Relaxed structures from a DFT study of an adlayer of acac on Rh(111)

They can include metastable forms and reference structures, such as a clean host or a free molecule. Learned potentials proposed many of the starting structures, and made any amorphous part.

A slab (C5H7O2Rh64), relaxed in rev-vdW-DF2 with the first 32 atoms held:
78
Lattice="10.7803 0 0 -5.3901 9.336 0 0 0 27.5" pbc="T T F"
Rh 0 1.556 6
Rh 2.695 1.556 6
Rh 5.39 1.556 6
Rh 8.085 1.556 6
Rh -1.347 3.89 6
Rh 1.347 3.89 6
Rh 4.043 3.89 6
Rh 6.738 3.89 6
Rh -2.695 6.224 6
Rh 0 6.224 6
Rh 2.695 6.224 6
Rh 5.39 6.224 6
Rh -4.043 8.558 6
Rh -1.348 8.558 6
Rh 1.348 8.558 6
Rh 4.043 8.558 6
Rh 1.347 0.778 8.2
Rh 4.043 0.778 8.2
Rh 6.738 0.778 8.2
Rh 9.433 0.778 8.2
Rh 0 3.112 8.2
Rh 2.695 3.112 8.2
Rh 5.39 3.112 8.2
Rh 8.085 3.112 8.2
Rh -1.347 5.446 8.2
Rh 1.347 5.446 8.2
Rh 4.043 5.446 8.2
Rh 6.738 5.446 8.2
Rh -2.695 7.78 8.2
Rh 0 7.78 8.2
Rh 2.695 7.78 8.2
Rh 5.39 7.78 8.2
Rh 1.342 2.338 10.358
Rh 4.042 2.342 10.362
Rh 9.422 2.334 10.358
Rh 6.729 2.354 10.389
Rh -0.012 4.673 10.358
Rh 2.696 4.677 10.358
Rh 5.39 4.682 10.381
Rh 8.062 4.661 10.372
Rh -1.358 7 10.357
Rh 1.345 7.007 10.363
Rh 4.064 6.989 10.396
Rh 6.737 6.998 10.368
Rh -5.377 9.323 10.39
Rh -2.701 9.334 10.356
Rh -0.03 9.324 10.402
Rh 2.691 9.332 10.367
Rh 8.085 1.546 12.526
Rh -0.021 1.586 12.526
Rh 2.687 1.611 12.519
Rh 5.385 1.559 12.523
Rh -1.335 3.891 12.521
Rh 1.335 3.906 12.52
Rh 4.006 3.899 12.512
Rh -2.668 6.208 12.545
Rh 0.017 6.225 12.522
Rh 2.677 6.241 12.532
Rh 1.331 8.562 12.537
Rh 4.022 8.576 12.529
Rh 6.744 3.883 12.6
Rh -4.056 8.641 12.551
Rh -1.373 8.575 12.615
Rh 5.391 6.244 12.71
O -2.824 8.253 14.244
C -3.037 6.899 14.489
O 6.488 4.203 14.602
C 6.285 6.607 14.646
C 5.758 5.281 14.819
H 5.708 7.42 15.109
H 3.932 4.208 15.228
H -1.038 6.552 15.232
C -2.078 6.315 15.503
C 4.501 5.066 15.624
H -2.199 5.226 15.567
H 3.859 5.956 15.633
H -2.289 6.759 16.494
H 4.792 4.819 16.66

A slab (C5H7O2Rh64), relaxed in rev-vdW-DF2 with the first 32 atoms held:
78
Lattice="10.7803 0 0 -5.3901 9.336 0 0 0 27.5" pbc="T T F"
Rh 0 1.556 6
Rh 2.695 1.556 6
Rh 5.39 1.556 6
Rh 8.085 1.556 6
Rh -1.347 3.89 6
Rh 1.347 3.89 6
Rh 4.043 3.89 6
Rh 6.738 3.89 6
Rh -2.695 6.224 6
Rh 0 6.224 6
Rh 2.695 6.224 6
Rh 5.39 6.224 6
Rh -4.043 8.558 6
Rh -1.348 8.558 6
Rh 1.348 8.558 6
Rh 4.043 8.558 6
Rh 1.347 0.778 8.2
Rh 4.043 0.778 8.2
Rh 6.738 0.778 8.2
Rh 9.433 0.778 8.2
Rh 0 3.112 8.2
Rh 2.695 3.112 8.2
Rh 5.39 3.112 8.2
Rh 8.085 3.112 8.2
Rh -1.347 5.446 8.2
Rh 1.347 5.446 8.2
Rh 4.043 5.446 8.2
Rh 6.738 5.446 8.2
Rh -2.695 7.78 8.2
Rh 0 7.78 8.2
Rh 2.695 7.78 8.2
Rh 5.39 7.78 8.2
Rh 5.384 0.001 10.359
Rh 1.355 2.344 10.357
Rh 4.054 2.328 10.398
Rh 6.713 2.325 10.387
Rh 9.423 2.337 10.356
Rh 0.002 4.689 10.372
Rh 2.694 4.691 10.393
Rh 5.382 4.668 10.366
Rh 8.079 4.668 10.361
Rh -1.345 7.005 10.361
Rh 1.336 7.005 10.358
Rh 4.013 6.995 10.393
Rh 6.728 7.001 10.364
Rh -2.683 9.326 10.376
Rh 2.676 9.325 10.375
Rh 5.381 9.331 10.358
Rh 0.001 1.559 12.521
Rh 2.67 1.563 12.527
Rh 8.129 1.586 12.512
Rh -1.353 3.895 12.52
Rh 1.34 3.863 12.521
Rh 4.042 3.896 12.538
Rh 6.734 3.908 12.527
Rh -2.718 6.212 12.524
Rh 5.392 6.229 12.533
Rh -4.06 8.559 12.529
Rh -1.413 8.563 12.538
Rh 4.061 8.572 12.521
Rh 5.396 1.567 12.633
Rh -0.007 6.194 12.591
Rh 2.68 6.232 12.629
Rh 1.361 8.62 12.578
C 0.252 7.96 14.371
O 5.731 1.014 14.577
O 1.994 6.27 14.566
C 0.696 6.57 14.638
H -0.841 8.128 14.554
C 1.013 9.203 14.642
H 8.259 0.716 15.306
H 0.098 4.676 15.475
H 2.765 8.269 15.522
C -0.092 5.747 15.631
H -1.171 5.939 15.554
C 2.206 9.211 15.564
H 7.233 0.039 16.594
H 0.242 6.012 16.651

A slab (C5H7O2Rh64), relaxed in rev-vdW-DF2 with the first 32 atoms held:
78
Lattice="10.7803 0 0 -5.3901 9.336 0 0 0 27.5" pbc="T T F"
Rh 0 1.556 6
Rh 2.695 1.556 6
Rh 5.39 1.556 6
Rh 8.085 1.556 6
Rh -1.347 3.89 6
Rh 1.347 3.89 6
Rh 4.043 3.89 6
Rh 6.738 3.89 6
Rh -2.695 6.224 6
Rh 0 6.224 6
Rh 2.695 6.224 6
Rh 5.39 6.224 6
Rh -4.043 8.558 6
Rh -1.348 8.558 6
Rh 1.348 8.558 6
Rh 4.043 8.558 6
Rh 1.347 0.778 8.2
Rh 4.043 0.778 8.2
Rh 6.738 0.778 8.2
Rh 9.433 0.778 8.2
Rh 0 3.112 8.2
Rh 2.695 3.112 8.2
Rh 5.39 3.112 8.2
Rh 8.085 3.112 8.2
Rh -1.347 5.446 8.2
Rh 1.347 5.446 8.2
Rh 4.043 5.446 8.2
Rh 6.738 5.446 8.2
Rh -2.695 7.78 8.2
Rh 0 7.78 8.2
Rh 2.695 7.78 8.2
Rh 5.39 7.78 8.2
Rh 5.384 0.002 10.355
Rh 8.081 0.001 10.351
Rh 1.343 2.34 10.366
Rh 6.73 2.336 10.355
Rh 9.43 2.334 10.358
Rh 4.031 2.366 10.399
Rh -2.698 4.671 10.356
Rh 0.001 4.672 10.358
Rh 2.691 4.695 10.386
Rh 5.38 4.694 10.392
Rh -1.351 7.008 10.357
Rh 1.352 7 10.364
Rh 4.034 7.008 10.369
Rh 6.711 6.997 10.395
Rh -2.73 9.328 10.403
Rh 5.366 9.33 10.38
Rh 5.396 1.542 12.523
Rh -0.001 1.582 12.524
Rh 2.692 1.558 12.532
Rh 8.083 1.559 12.519
Rh 6.793 3.844 12.515
Rh -1.336 3.886 12.524
Rh 1.327 3.883 12.525
Rh -2.627 6.202 12.518
Rh 0 6.227 12.525
Rh -1.335 8.56 12.525
Rh 1.315 8.579 12.511
Rh 4.06 3.871 12.578
Rh 5.491 6.157 12.617
Rh -4.028 8.553 12.591
Rh 4.019 8.594 12.592
Rh 2.665 6.255 12.65
O 4.484 5.055 14.305
O 5.842 7.553 14.283
C 3.378 5.785 14.609
C 3.438 7.234 14.631
C 4.619 8.103 14.555
H 2.161 4.084 15.133
H 2.585 7.708 15.125
H 0.039 0.668 15.166
C 2.398 5.088 15.522
C 4.675 9.277 15.507
H 9.092 0.445 15.577
H 1.466 5.661 15.619
H 2.856 4.968 16.52
H 4.971 8.918 16.509

A slab (C5H7O2Rh64), relaxed in rev-vdW-DF2 with the first 32 atoms held:
78
Lattice="10.7803 0 0 -5.3901 9.336 0 0 0 27.5" pbc="T T F"
Rh 0 1.556 6
Rh 2.695 1.556 6
Rh 5.39 1.556 6
Rh 8.085 1.556 6
Rh -1.347 3.89 6
Rh 1.347 3.89 6
Rh 4.043 3.89 6
Rh 6.738 3.89 6
Rh -2.695 6.224 6
Rh 0 6.224 6
Rh 2.695 6.224 6
Rh 5.39 6.224 6
Rh -4.043 8.558 6
Rh -1.348 8.558 6
Rh 1.348 8.558 6
Rh 4.043 8.558 6
Rh 1.347 0.778 8.2
Rh 4.043 0.778 8.2
Rh 6.738 0.778 8.2
Rh 9.433 0.778 8.2
Rh 0 3.112 8.2
Rh 2.695 3.112 8.2
Rh 5.39 3.112 8.2
Rh 8.085 3.112 8.2
Rh -1.347 5.446 8.2
Rh 1.347 5.446 8.2
Rh 4.043 5.446 8.2
Rh 6.738 5.446 8.2
Rh -2.695 7.78 8.2
Rh 0 7.78 8.2
Rh 2.695 7.78 8.2
Rh 5.39 7.78 8.2
Rh 2.692 0 10.357
Rh 5.385 0.007 10.366
Rh 8.074 0.033 10.399
Rh 10.772 0.002 10.355
Rh 1.345 2.337 10.356
Rh 4.044 2.338 10.358
Rh -1.357 2.36 10.392
Rh 6.734 2.362 10.386
Rh -0.027 4.663 10.395
Rh 2.692 4.675 10.357
Rh 5.395 4.666 10.364
Rh 8.076 4.674 10.369
Rh -1.372 6.996 10.38
Rh 1.312 6.994 10.403
Rh 4.037 7.004 10.355
Rh 6.734 7.003 10.351
Rh 0.056 1.51 12.515
Rh 5.37 1.55 12.525
Rh 2.707 1.553 12.524
Rh 1.415 3.868 12.518
Rh 4.042 3.893 12.525
Rh 2.708 6.227 12.525
Rh 5.358 6.245 12.511
Rh 4.048 8.544 12.523
Rh -4.045 8.561 12.519
Rh -1.348 8.584 12.523
Rh 1.345 8.56 12.532
Rh 8.102 1.537 12.578
Rh -1.247 3.824 12.617
Rh 0.015 6.219 12.591
Rh -2.719 6.26 12.592
Rh 6.707 3.923 12.651
O 8.526 2.721 14.305
O -0.897 5.219 14.282
C 7.419 3.45 14.61
C 7.48 4.9 14.632
C -2.121 5.769 14.555
H 6.198 1.751 15.129
H 6.626 5.373 15.125
H -1.312 7.671 15.164
C 6.439 2.753 15.522
C -2.063 6.942 15.507
H 5.511 3.329 15.627
H -3.037 7.445 15.579
H 6.901 2.626 16.518
H -1.765 6.584 16.509

A slab (C5H7O2Rh64), relaxed in rev-vdW-DF2 with the first 32 atoms held:
78
Lattice="10.7803 0 0 -5.3901 9.336 0 0 0 27.5" pbc="T T F"
Rh 0 1.556 6
Rh 2.695 1.556 6
Rh 5.39 1.556 6
Rh 8.085 1.556 6
Rh -1.347 3.89 6
Rh 1.347 3.89 6
Rh 4.043 3.89 6
Rh 6.738 3.89 6
Rh -2.695 6.224 6
Rh 0 6.224 6
Rh 2.695 6.224 6
Rh 5.39 6.224 6
Rh -4.043 8.558 6
Rh -1.348 8.558 6
Rh 1.348 8.558 6
Rh 4.043 8.558 6
Rh 1.347 0.778 8.2
Rh 4.043 0.778 8.2
Rh 6.738 0.778 8.2
Rh 9.433 0.778 8.2
Rh 0 3.112 8.2
Rh 2.695 3.112 8.2
Rh 5.39 3.112 8.2
Rh 8.085 3.112 8.2
Rh -1.347 5.446 8.2
Rh 1.347 5.446 8.2
Rh 4.043 5.446 8.2
Rh 6.738 5.446 8.2
Rh -2.695 7.78 8.2
Rh 0 7.78 8.2
Rh 2.695 7.78 8.2
Rh 5.39 7.78 8.2
Rh 2.693 0.001 10.355
Rh 5.387 0 10.354
Rh 8.078 0.001 10.355
Rh 10.776 0.004 10.356
Rh 1.345 2.34 10.358
Rh 4.042 2.337 10.352
Rh 6.733 2.347 10.366
Rh 9.423 2.34 10.36
Rh -0.009 4.667 10.367
Rh 2.707 4.657 10.376
Rh 5.385 4.665 10.368
Rh 8.061 4.658 10.381
Rh -1.375 6.984 10.398
Rh 1.37 6.982 10.402
Rh 4.056 6.987 10.394
Rh 6.716 6.986 10.393
Rh 5.381 1.535 12.509
Rh -0.008 1.578 12.527
Rh 2.687 1.57 12.518
Rh 8.076 1.57 12.526
Rh -1.339 3.886 12.529
Rh 1.315 3.888 12.524
Rh -0.007 6.232 12.535
Rh -4.035 8.635 12.512
Rh -1.343 8.578 12.522
Rh 1.33 8.582 12.526
Rh 4.014 8.639 12.517
Rh 4.012 3.869 12.592
Rh -2.693 6.258 12.582
Rh 2.678 6.257 12.599
Rh 5.382 6.358 12.622
Rh 6.723 3.863 12.656
O 4.011 5.966 14.283
O 6.851 6.04 14.306
C 5.488 4.043 14.631
C 4.144 4.629 14.552
C 6.772 4.718 14.613
H 5.505 3.068 15.126
H -1.926 4.515 15.136
H 2.094 4.383 15.169
C 3.102 4.096 15.509
C 7.866 4.22 15.527
H 3.151 3.001 15.584
H 7.835 3.127 15.628
H 3.267 4.535 16.509
H 7.741 4.68 16.523

A slab (C10H14O4Rh64), relaxed in rev-vdW-DF2 with the first 32 atoms held:
92
Lattice="10.7803 0 0 -5.3901 9.336 0 0 0 27.5" pbc="T T F"
Rh 0 1.556 6
Rh 2.695 1.556 6
Rh 5.39 1.556 6
Rh 8.085 1.556 6
Rh -1.347 3.89 6
Rh 1.347 3.89 6
Rh 4.043 3.89 6
Rh 6.738 3.89 6
Rh -2.695 6.224 6
Rh 0 6.224 6
Rh 2.695 6.224 6
Rh 5.39 6.224 6
Rh -4.043 8.558 6
Rh -1.348 8.558 6
Rh 1.348 8.558 6
Rh 4.043 8.558 6
Rh 1.347 0.778 8.2
Rh 4.043 0.778 8.2
Rh 6.738 0.778 8.2
Rh 9.433 0.778 8.2
Rh 0 3.112 8.2
Rh 2.695 3.112 8.2
Rh 5.39 3.112 8.2
Rh 8.085 3.112 8.2
Rh -1.347 5.446 8.2
Rh 1.347 5.446 8.2
Rh 4.043 5.446 8.2
Rh 6.738 5.446 8.2
Rh -2.695 7.78 8.2
Rh 0 7.78 8.2
Rh 2.695 7.78 8.2
Rh 5.39 7.78 8.2
Rh -0.012 4.665 10.346
Rh -2.707 9.333 10.346
Rh 5.396 0.002 10.357
Rh 8.086 0.006 10.378
Rh 10.764 0.004 10.36
Rh 1.332 2.331 10.354
Rh 4.022 2.32 10.395
Rh 9.404 2.343 10.396
Rh 6.742 2.357 10.422
Rh 2.701 4.67 10.357
Rh 5.391 4.674 10.378
Rh 8.069 4.672 10.36
Rh -1.363 6.999 10.354
Rh 1.327 6.988 10.395
Rh 4.047 7.024 10.423
Rh 6.709 7.011 10.396
Rh 5.387 1.547 12.524
Rh 0.016 1.57 12.533
Rh -1.277 3.88 12.53
Rh 1.391 3.891 12.504
Rh 4.017 3.871 12.515
Rh -2.68 6.238 12.533
Rh 2.691 6.215 12.524
Rh -3.972 8.548 12.53
Rh 1.322 8.539 12.515
Rh -1.304 8.558 12.504
Rh 2.702 1.526 12.6
Rh 8.085 1.567 12.589
Rh 0.007 6.194 12.6
Rh 5.39 6.235 12.59
Rh 6.734 3.907 12.703
Rh 4.039 8.575 12.703
O 1.697 0.426 14.261
O -0.999 5.094 14.261
C 0.419 0.931 14.488
C -2.277 5.599 14.488
O 8.229 1.217 14.607
C 7.51 4.49 14.64
O 5.532 5.881 14.607
C 4.815 9.16 14.64
C 8.795 0.033 14.806
C 6.099 4.698 14.804
H 7.913 3.564 15.071
H 5.217 8.233 15.072
H 1.129 2.837 15.222
H 4.258 3.636 15.19
H -1.575 7.507 15.222
H 1.563 8.311 15.195
C 0.401 2.058 15.497
C -2.298 6.724 15.498
H -0.597 2.511 15.559
H 5.743 2.707 15.597
C 5.283 3.705 15.595
H -3.298 7.172 15.563
H 3.046 7.38 15.6
C 2.589 8.378 15.598
H 0.678 1.656 16.489
H -2.017 6.322 16.489
H 5.205 4.07 16.635
H 2.513 8.743 16.638

A slab (C10H14O4Rh64), relaxed in rev-vdW-DF2 with the first 32 atoms held:
92
Lattice="10.7803 0 0 -5.3901 9.336 0 0 0 27.5" pbc="T T F"
Rh 0 1.556 6
Rh 2.695 1.556 6
Rh 5.39 1.556 6
Rh 8.085 1.556 6
Rh -1.347 3.89 6
Rh 1.347 3.89 6
Rh 4.043 3.89 6
Rh 6.738 3.89 6
Rh -2.695 6.224 6
Rh 0 6.224 6
Rh 2.695 6.224 6
Rh 5.39 6.224 6
Rh -4.043 8.558 6
Rh -1.348 8.558 6
Rh 1.348 8.558 6
Rh 4.043 8.558 6
Rh 1.347 0.778 8.2
Rh 4.043 0.778 8.2
Rh 6.738 0.778 8.2
Rh 9.433 0.778 8.2
Rh 0 3.112 8.2
Rh 2.695 3.112 8.2
Rh 5.39 3.112 8.2
Rh 8.085 3.112 8.2
Rh -1.347 5.446 8.2
Rh 1.347 5.446 8.2
Rh 4.043 5.446 8.2
Rh 6.738 5.446 8.2
Rh -2.695 7.78 8.2
Rh 0 7.78 8.2
Rh 2.695 7.78 8.2
Rh 5.39 7.78 8.2
Rh 8.098 0.003 10.345
Rh 4.033 2.335 10.344
Rh 1.336 6.997 10.347
Rh -0.012 9.332 10.346
Rh 0.008 0.019 10.422
Rh 2.67 0.009 10.406
Rh -1.338 2.339 10.378
Rh 1.338 2.338 10.362
Rh 6.744 2.35 10.354
Rh -2.69 4.672 10.409
Rh -0.025 4.655 10.367
Rh 2.683 4.666 10.352
Rh 5.37 4.664 10.411
Rh -1.374 6.99 10.374
Rh 4.052 7 10.371
Rh 6.729 7 10.399
Rh 2.767 1.533 12.534
Rh 5.433 1.534 12.501
Rh 8.063 1.539 12.506
Rh 1.35 3.924 12.549
Rh 6.736 3.862 12.532
Rh 0.014 6.23 12.51
Rh 2.661 6.253 12.504
Rh -1.296 8.556 12.499
Rh 1.351 8.555 12.509
Rh 4.003 8.569 12.518
Rh -1.338 3.894 12.602
Rh 4.025 3.851 12.572
Rh 5.328 6.222 12.565
Rh -4.048 8.555 12.594
Rh 0.002 1.569 12.701
Rh -2.689 6.237 12.696
O 3.069 2.764 14.253
C 1.783 3.254 14.485
C 0.812 2.129 14.633
O -1.2 3.472 14.618
O 5.265 5.928 14.64
O -3.85 8.25 14.631
C -0.602 2.298 14.798
C -3.121 5.922 14.794
C -2.897 7.359 14.779
H 1.239 1.204 15.045
C 6.341 5.342 14.998
H -1.282 8.805 14.952
H 8.37 1.184 15.199
H -2.303 5.325 15.206
H 2.492 5.147 15.255
H -0.818 7.129 15.418
C -1.629 7.869 15.43
C 1.753 4.37 15.508
H 9.881 0.295 15.586
C 9.395 1.281 15.594
H 5.316 3.557 15.626
H 0.751 4.815 15.56
H 7.117 3.486 15.781
C 6.226 4.121 15.872
H 2.011 3.954 16.501
H -1.874 8.121 16.479
H 9.322 1.636 16.638
H 6.153 4.457 16.923

A slab (C10H14O4Rh64), relaxed in rev-vdW-DF2 with the first 32 atoms held:
92
Lattice="10.7803 0 0 -5.3901 9.336 0 0 0 27.5" pbc="T T F"
Rh 0 1.556 6
Rh 2.695 1.556 6
Rh 5.39 1.556 6
Rh 8.085 1.556 6
Rh -1.347 3.89 6
Rh 1.347 3.89 6
Rh 4.043 3.89 6
Rh 6.738 3.89 6
Rh -2.695 6.224 6
Rh 0 6.224 6
Rh 2.695 6.224 6
Rh 5.39 6.224 6
Rh -4.043 8.558 6
Rh -1.348 8.558 6
Rh 1.348 8.558 6
Rh 4.043 8.558 6
Rh 1.347 0.778 8.2
Rh 4.043 0.778 8.2
Rh 6.738 0.778 8.2
Rh 9.433 0.778 8.2
Rh 0 3.112 8.2
Rh 2.695 3.112 8.2
Rh 5.39 3.112 8.2
Rh 8.085 3.112 8.2
Rh -1.347 5.446 8.2
Rh 1.347 5.446 8.2
Rh 4.043 5.446 8.2
Rh 6.738 5.446 8.2
Rh -2.695 7.78 8.2
Rh 0 7.78 8.2
Rh 2.695 7.78 8.2
Rh 5.39 7.78 8.2
Rh 8.098 0.003 10.345
Rh 4.033 2.336 10.343
Rh 1.337 6.997 10.348
Rh -0.011 9.333 10.346
Rh 0.008 0.02 10.422
Rh 2.67 0.011 10.405
Rh -1.338 2.339 10.378
Rh 1.338 2.339 10.362
Rh 6.743 2.35 10.353
Rh -2.69 4.674 10.41
Rh -0.025 4.656 10.367
Rh 2.683 4.667 10.352
Rh 5.37 4.665 10.411
Rh -1.372 6.993 10.373
Rh 4.053 7.001 10.372
Rh 6.73 7.001 10.4
Rh 2.767 1.535 12.534
Rh 5.433 1.534 12.5
Rh 8.063 1.54 12.506
Rh 1.351 3.926 12.548
Rh 6.736 3.861 12.53
Rh 0.014 6.231 12.509
Rh 2.662 6.254 12.505
Rh -1.297 8.556 12.499
Rh 1.351 8.556 12.509
Rh 4.003 8.571 12.519
Rh -1.339 3.895 12.602
Rh 4.026 3.853 12.573
Rh 5.331 6.223 12.567
Rh -4.049 8.558 12.592
Rh 0.002 1.571 12.702
Rh -2.688 6.236 12.683
O 3.07 2.769 14.252
C 1.784 3.262 14.484
C 0.812 2.138 14.633
O -1.2 3.481 14.618
O 5.291 5.951 14.649
O -3.855 8.287 14.644
C -0.602 2.308 14.799
C -3.094 5.977 14.797
C -2.896 7.416 14.807
H 1.239 1.212 15.045
C 6.376 5.374 14.993
H -1.304 8.886 14.979
H 8.372 1.189 15.199
H -2.268 5.39 15.209
H 2.499 5.152 15.254
H -0.81 7.215 15.436
C 1.757 4.378 15.506
C -1.633 7.942 15.454
H 9.885 0.307 15.592
C 9.397 1.291 15.596
H 5.37 3.574 15.609
H 0.756 4.829 15.555
H 7.177 3.504 15.711
C 6.285 4.134 15.842
H 2.011 3.963 16.5
H -1.879 8.184 16.505
H 9.32 1.649 16.64
H 6.245 4.446 16.902

A slab (C10H14O4Rh64), relaxed in rev-vdW-DF2 with the first 32 atoms held:
92
Lattice="10.7803 0 0 -5.3901 9.336 0 0 0 27.5" pbc="T T F"
Rh 0 1.556 6
Rh 2.695 1.556 6
Rh 5.39 1.556 6
Rh 8.085 1.556 6
Rh -1.347 3.89 6
Rh 1.347 3.89 6
Rh 4.043 3.89 6
Rh 6.738 3.89 6
Rh -2.695 6.224 6
Rh 0 6.224 6
Rh 2.695 6.224 6
Rh 5.39 6.224 6
Rh -4.043 8.558 6
Rh -1.348 8.558 6
Rh 1.348 8.558 6
Rh 4.043 8.558 6
Rh 1.347 0.778 8.2
Rh 4.043 0.778 8.2
Rh 6.738 0.778 8.2
Rh 9.433 0.778 8.2
Rh 0 3.112 8.2
Rh 2.695 3.112 8.2
Rh 5.39 3.112 8.2
Rh 8.085 3.112 8.2
Rh -1.347 5.446 8.2
Rh 1.347 5.446 8.2
Rh 4.043 5.446 8.2
Rh 6.738 5.446 8.2
Rh -2.695 7.78 8.2
Rh 0 7.78 8.2
Rh 2.695 7.78 8.2
Rh 5.39 7.78 8.2
Rh 10.77 0.001 10.347
Rh 9.42 2.332 10.347
Rh 8.075 4.668 10.347
Rh 6.725 7 10.347
Rh 2.707 0.007 10.374
Rh 5.388 0.015 10.403
Rh 1.356 2.343 10.362
Rh 4.031 2.342 10.396
Rh 6.71 2.325 10.374
Rh 0.011 4.675 10.374
Rh 2.692 4.683 10.403
Rh 5.365 4.662 10.373
Rh -1.339 7.011 10.363
Rh 1.336 7.01 10.396
Rh 4.015 6.993 10.374
Rh 2.67 9.33 10.373
Rh -0.032 1.561 12.502
Rh 8.091 1.577 12.51
Rh -1.359 3.874 12.502
Rh 1.329 3.884 12.539
Rh 6.769 3.919 12.502
Rh -2.727 6.229 12.502
Rh 5.397 6.245 12.51
Rh -4.055 8.542 12.502
Rh -1.366 8.552 12.539
Rh 4.074 8.587 12.502
Rh 2.656 1.523 12.557
Rh 5.381 1.586 12.604
Rh -0.039 6.191 12.558
Rh 2.687 6.254 12.603
Rh 4.058 3.916 12.69
Rh 1.362 8.584 12.69
O 2.274 1.687 14.609
O 5.136 1.994 14.623
O -0.419 6.356 14.61
O 2.444 6.662 14.623
C 4.818 3.269 14.745
C 2.127 7.938 14.745
C 3.452 3.773 14.761
C 0.761 8.442 14.762
C 2.278 2.933 14.926
C -0.412 7.601 14.928
H 4.174 8.643 14.949
H 6.865 3.975 14.951
H 6.033 0.117 15.159
H 3.334 4.784 15.158
H 8.321 0.53 15.391
C 5.871 4.128 15.415
H 5.621 5.197 15.392
C 3.181 8.796 15.414
H 0.221 2.903 15.548
H 0.993 4.53 15.626
H -2.469 7.571 15.553
H -1.699 9.199 15.627
C 1.146 3.451 15.773
C -1.544 8.12 15.775
H 5.955 3.798 16.468
H 3.265 8.466 16.467
H 1.403 3.282 16.835
H -1.286 7.953 16.838

A slab (C15H21O6Rh64), relaxed in rev-vdW-DF2 with the first 32 atoms held:
106
Lattice="10.7803 0 0 -5.3901 9.336 0 0 0 27.5" pbc="T T F"
Rh 0 1.556 6
Rh 2.695 1.556 6
Rh 5.39 1.556 6
Rh 8.085 1.556 6
Rh -1.347 3.89 6
Rh 1.347 3.89 6
Rh 4.043 3.89 6
Rh 6.738 3.89 6
Rh -2.695 6.224 6
Rh 0 6.224 6
Rh 2.695 6.224 6
Rh 5.39 6.224 6
Rh -4.043 8.558 6
Rh -1.348 8.558 6
Rh 1.348 8.558 6
Rh 4.043 8.558 6
Rh 1.347 0.778 8.2
Rh 4.043 0.778 8.2
Rh 6.738 0.778 8.2
Rh 9.433 0.778 8.2
Rh 0 3.112 8.2
Rh 2.695 3.112 8.2
Rh 5.39 3.112 8.2
Rh 8.085 3.112 8.2
Rh -1.347 5.446 8.2
Rh 1.347 5.446 8.2
Rh 4.043 5.446 8.2
Rh 6.738 5.446 8.2
Rh -2.695 7.78 8.2
Rh 0 7.78 8.2
Rh 2.695 7.78 8.2
Rh 5.39 7.78 8.2
Rh -0.003 4.676 10.346
Rh -0.005 0.018 10.37
Rh 2.692 0.014 10.369
Rh 5.377 0.006 10.371
Rh 1.34 2.33 10.354
Rh 4.027 2.333 10.403
Rh 6.744 2.343 10.407
Rh 9.421 2.342 10.37
Rh 2.705 4.66 10.359
Rh 5.388 4.67 10.384
Rh 8.076 4.671 10.397
Rh -4.042 7.002 10.372
Rh -1.362 7.006 10.365
Rh 1.334 6.997 10.393
Rh 4.041 7.006 10.36
Rh 2.669 9.333 10.397
Rh 5.381 1.538 12.502
Rh -1.345 3.892 12.509
Rh 1.368 3.898 12.472
Rh 0.03 6.17 12.547
Rh 2.697 6.21 12.517
Rh -4.047 8.541 12.477
Rh 4.031 8.548 12.492
Rh 8.09 1.543 12.599
Rh 2.65 1.552 12.612
Rh 6.733 3.918 12.589
Rh 5.4 6.259 12.564
Rh 1.331 8.541 12.587
Rh -1.358 8.571 12.562
Rh -0.011 1.546 12.675
Rh 4.048 3.862 12.673
Rh -2.65 6.261 12.665
O -0.575 5.829 14.488
O 2.047 1.557 14.624
C -0.216 2.441 14.593
O 6.29 3.987 14.596
O 4.944 6.483 14.624
C -1.677 6.615 14.603
C -1.364 8.112 14.585
C 0.738 1.304 14.672
O 8.291 1.667 14.729
C 5.072 3.515 14.739
O 1.032 8.484 14.678
H 0.269 3.409 14.798
C 3.874 4.348 14.758
C 3.952 5.774 15.002
H -4.499 8.524 15.048
H 5.793 1.526 15.068
H -2.172 8.673 15.079
C 9.25 2.297 15.238
H 2.99 3.852 15.174
C -0.069 8.385 15.259
H 4.015 1.726 15.412
H 4.681 9.189 15.423
C 0.368 0.068 15.452
C 5.006 2.189 15.457
H -2.933 5.111 15.527
C -2.643 6.156 15.674
H -3.562 6.756 15.676
H 1.967 5.954 15.831
H 2.924 7.468 15.841
C 2.971 6.381 15.97
H 0.689 0.201 16.504
H 5.259 2.391 16.517
C 9.089 2.839 16.629
H -1.172 3.803 16.727
H -2.154 6.258 16.664
C -0.06 8.47 16.762
H 8.027 2.949 16.879
H 3.305 6.15 16.999
H 0.883 8.901 17.121
H -0.916 9.053 17.127
H -0.164 7.447 17.165
H -1.219 2.135 17.337
